Relaxed structures: Ibam SiSe2(010) on I-42d AgAlSe2(101)

2 cells of SiSe2(010) on 2 of AgAlSe2(101), with [001] along [010]; the film is strained by +3.3% and +2.1% in the plane and −2.4% along its normal. The learned potential PET-MAD placed the film on the substrate, for up to three pairs of terminations. DFT then relaxed up to 6 Å on each side of the interface, with the rest of the substrate held and the rest of the film rigid, and the same atoms of each slab alone.

The interface (16 Ag, 16 Al, 64 Se and 16 Si atoms), relaxed in r2SCAN+rVV10:
112
Lattice="5.9761 0 0 0 12.4091 0 0 0 51.84" pbc="T T F"
Se 1.581 0.528 6.75
Se 4.569 6.733 6.75
Se 1.657 4.367 7.574
Se 4.645 10.572 7.574
Al 2.615 2.254 7.859
Al 5.603 8.458 7.859
Al 3.016 6.144 8.411
Al 0.028 12.348 8.411
Se 4.627 1.885 8.998
Se 1.639 8.09 8.998
Ag 0.173 3.979 9.703
Ag 3.161 10.183 9.703
Se 4.255 5.691 10.43
Se 1.267 11.896 10.43
Ag 3 1.404 11.017
Ag 0.012 7.609 11.017
Se 1.494 3.408 11.92
Se 4.482 9.613 11.92
Al 2.988 5.214 12.384
Al 0 11.418 12.384
Se 4.7 0.92 13.039
Se 1.712 7.125 13.039
Al 0 2.831 13.693
Al 2.988 9.036 13.693
Se 4.482 4.637 14.157
Se 1.494 10.842 14.157
Ag 2.988 0.448 15.003
Ag 0 6.653 15.003
Se 1.276 2.359 15.657
Se 4.264 8.564 15.657
Ag 2.988 4.27 16.312
Ag 0 10.475 16.312
Se 4.482 0.082 17.158
Se 1.494 6.286 17.158
Al 0 1.887 17.621
Al 2.988 8.092 17.621
Se 4.7 3.798 18.276
Se 1.712 10.003 18.276
Al 0 5.709 18.931
Al 2.988 11.914 18.931
Se 1.494 1.311 19.395
Se 4.482 7.515 19.395
Ag 2.988 3.326 20.24
Ag 0 9.531 20.24
Se 1.276 5.237 20.895
Se 4.264 11.442 20.895
Ag 0.007 0.936 21.556
Ag 3.045 7.091 21.57
Se 4.472 2.93 22.42
Se 1.521 9.104 22.373
Al 2.998 10.913 22.845
Al 0.011 4.719 22.854
Se 1.744 0.45 23.491
Se 4.737 6.651 23.537
Al 0.098 8.543 24.23
Al 3.055 2.317 24.277
Se 4.658 10.49 24.512
Se 1.597 4.243 24.588
Ag 5.763 0.496 25.169
Ag 2.73 6.625 25.189
Ag 2.944 9.449 25.997
Ag 5.735 3.341 26.085
Se 3.856 1.709 26.405
Se 0.921 8.039 26.373
Se 4.669 5.823 27.661
Se 0.629 12.125 27.97
Se 1.663 3.417 28.491
Se 3.61 9.642 28.689
Si 0.222 5.037 29.22
Si 3.19 4.976 29.202
Si 5.079 11.239 29.435
Si 2.094 11.186 29.468
Se 1.737 6.555 30.013
Se 3.568 0.305 30.322
Se 4.713 4.191 30.723
Se 0.561 10.277 30.901
Se 5.758 0.808 33.263
Se 2.767 3.331 33.275
Se 5.758 7.013 33.263
Se 2.767 9.536 33.275
Si 1.276 2.063 34.462
Si 4.263 2.067 34.46
Si 1.276 8.268 34.462
Si 4.263 8.271 34.46
Se 2.772 0.802 35.65
Se 2.772 7.007 35.65
Se 5.759 3.323 35.654
Se 5.759 9.527 35.654
Se 5.755 0.229 37.982
Se 2.77 3.91 37.969
Se 5.755 6.433 37.982
Se 2.77 10.115 37.969
Si 1.276 5.169 39.167
Si 4.264 5.165 39.168
Si 1.276 11.374 39.167
Si 4.264 11.37 39.168
Se 2.771 0.221 40.36
Se 5.76 3.905 40.356
Se 2.771 6.425 40.36
Se 5.76 10.109 40.356
Se 5.758 0.792 42.715
Se 2.767 3.334 42.711
Se 5.758 6.996 42.715
Se 2.767 9.539 42.711
Si 1.273 2.065 43.898
Si 4.261 2.066 43.895
Si 1.273 8.27 43.898
Si 4.261 8.27 43.895
Se 2.768 0.816 45.095
Se 5.754 3.319 45.092
Se 2.768 7.021 45.095
Se 5.754 9.524 45.092

The strained slab of Ibam SiSe2(010) alone (32 Se and 16 Si atoms), relaxed in r2SCAN+rVV10:
48
Lattice="5.9761 0 0 0 12.4091 0 0 0 30.24" pbc="T T F"
Se 5.926 0.237 6.841
Se 2.622 3.927 6.843
Se 5.609 6.433 6.836
Se 2.94 10.142 6.836
Si 1.127 5.183 8.034
Si 4.117 5.182 8.035
Si 1.443 11.39 8.034
Si 4.432 11.392 8.035
Se 2.937 0.252 9.218
Se 5.612 3.913 9.221
Se 2.622 6.458 9.212
Se 5.927 10.117 9.215
Se 5.77 0.821 11.572
Se 2.779 3.344 11.585
Se 5.77 7.025 11.572
Se 2.779 9.548 11.585
Si 1.288 2.076 12.771
Si 4.275 2.079 12.77
Si 1.288 8.28 12.771
Si 4.275 8.284 12.77
Se 2.783 0.815 13.96
Se 5.77 3.336 13.964
Se 2.783 7.019 13.96
Se 5.77 9.54 13.964
Se 5.767 0.241 16.292
Se 2.782 3.923 16.279
Se 5.767 6.446 16.292
Se 2.782 10.127 16.279
Si 1.287 5.182 17.477
Si 4.276 5.178 17.478
Si 1.287 11.386 17.477
Si 4.276 11.382 17.478
Se 2.782 0.233 18.67
Se 5.771 3.917 18.666
Se 2.782 6.438 18.67
Se 5.771 10.122 18.666
Se 5.769 0.804 21.025
Se 2.778 3.346 21.021
Se 5.769 7.009 21.025
Se 2.778 9.551 21.021
Si 1.284 2.078 22.208
Si 4.273 2.078 22.205
Si 1.284 8.282 22.208
Si 4.273 8.283 22.205
Se 2.78 0.829 23.405
Se 5.765 3.332 23.402
Se 2.78 7.033 23.405
Se 5.765 9.536 23.402

The interface (16 Ag, 16 Al, 64 Se and 16 Si atoms), relaxed in r2SCAN+rVV10:
112
Lattice="5.9761 0 0 0 12.4091 0 0 0 51.84" pbc="T T F"
Se 3.868 2.917 6.637
Se 0.88 9.122 6.637
Ag 5.735 1.438 7.233
Ag 2.747 7.642 7.233
Ag 5.642 4.197 8.01
Ag 2.654 10.402 8.01
Se 1.631 0.427 8.497
Se 4.619 6.631 8.497
Al 3.069 2.38 8.781
Al 0.081 8.584 8.781
Se 1.736 4.245 9.56
Se 4.724 10.45 9.56
Al 2.989 6.187 10.204
Al 0.001 12.392 10.204
Se 4.474 1.778 10.659
Se 1.486 7.982 10.659
Ag 0 3.775 11.505
Ag 2.988 9.979 11.505
Se 4.264 5.686 12.16
Se 1.276 11.89 12.16
Ag 2.988 1.392 12.814
Ag 0 7.597 12.814
Se 1.494 3.408 13.66
Se 4.482 9.613 13.66
Al 2.988 5.214 14.124
Al 0 11.418 14.124
Se 4.7 0.92 14.778
Se 1.712 7.125 14.778
Al 0 2.831 15.433
Al 2.988 9.036 15.433
Se 4.482 4.637 15.897
Se 1.494 10.842 15.897
Ag 2.988 0.448 16.742
Ag 0 6.653 16.742
Se 1.276 2.359 17.397
Se 4.264 8.564 17.397
Ag 2.988 4.27 18.052
Ag 0 10.475 18.052
Se 4.482 0.082 18.897
Se 1.494 6.286 18.897
Al 0 1.887 19.361
Al 2.988 8.092 19.361
Se 4.7 3.798 20.016
Se 1.712 10.003 20.016
Al 0 5.709 20.671
Al 2.988 11.914 20.671
Se 1.494 1.311 21.134
Se 4.482 7.515 21.134
Ag 0.052 9.501 22.026
Ag 3.041 3.287 22.072
Se 1.308 5.235 22.607
Se 4.215 11.361 22.634
Ag 0.085 0.679 23.263
Ag 3.085 7.073 23.343
Se 4.689 2.859 24.081
Se 1.529 9.089 24.175
Al 0.067 4.834 24.617
Al 2.959 10.985 24.644
Al 2.657 2.503 25.157
Se 1.619 0.422 25.362
Se 4.66 6.594 25.393
Al 5.724 8.679 25.666
Se 1.645 4.243 26.281
Se 4.412 10.455 26.421
Se 0.593 8.787 28.286
Se 5.323 2.53 28.416
Se 3.56 6.199 28.701
Se 2.369 0.042 28.873
Si 5.002 7.693 29.626
Si 2.091 7.631 29.651
Si 0.881 1.504 29.785
Si 3.861 1.477 29.828
Se 3.527 9.126 30.619
Se 2.369 2.935 30.791
Se 0.525 6.633 30.982
Se 5.39 0.397 31.151
Se 5.878 3.471 33.356
Se 2.887 5.995 33.369
Se 5.878 9.676 33.356
Se 2.887 12.199 33.369
Si 1.396 4.726 34.555
Si 4.383 4.73 34.554
Si 1.396 10.931 34.555
Si 4.383 10.935 34.554
Se 2.891 3.466 35.743
Se 5.878 5.986 35.747
Se 2.891 9.67 35.743
Se 5.878 12.191 35.747
Se 2.89 0.369 38.063
Se 5.875 2.892 38.075
Se 2.89 6.574 38.063
Se 5.875 9.097 38.075
Si 1.395 1.628 39.26
Si 4.384 1.624 39.261
Si 1.395 7.832 39.26
Si 4.384 7.829 39.261
Se 5.879 0.363 40.45
Se 5.879 6.568 40.45
Se 2.89 2.884 40.454
Se 2.89 9.089 40.454
Se 5.877 3.455 42.808
Se 2.886 5.997 42.804
Se 5.877 9.66 42.808
Se 2.886 12.202 42.804
Si 1.392 4.729 43.991
Si 4.381 4.729 43.988
Si 1.392 10.933 43.991
Si 4.381 10.934 43.988
Se 2.888 3.48 45.188
Se 5.873 5.983 45.185
Se 2.888 9.684 45.188
Se 5.873 12.187 45.185
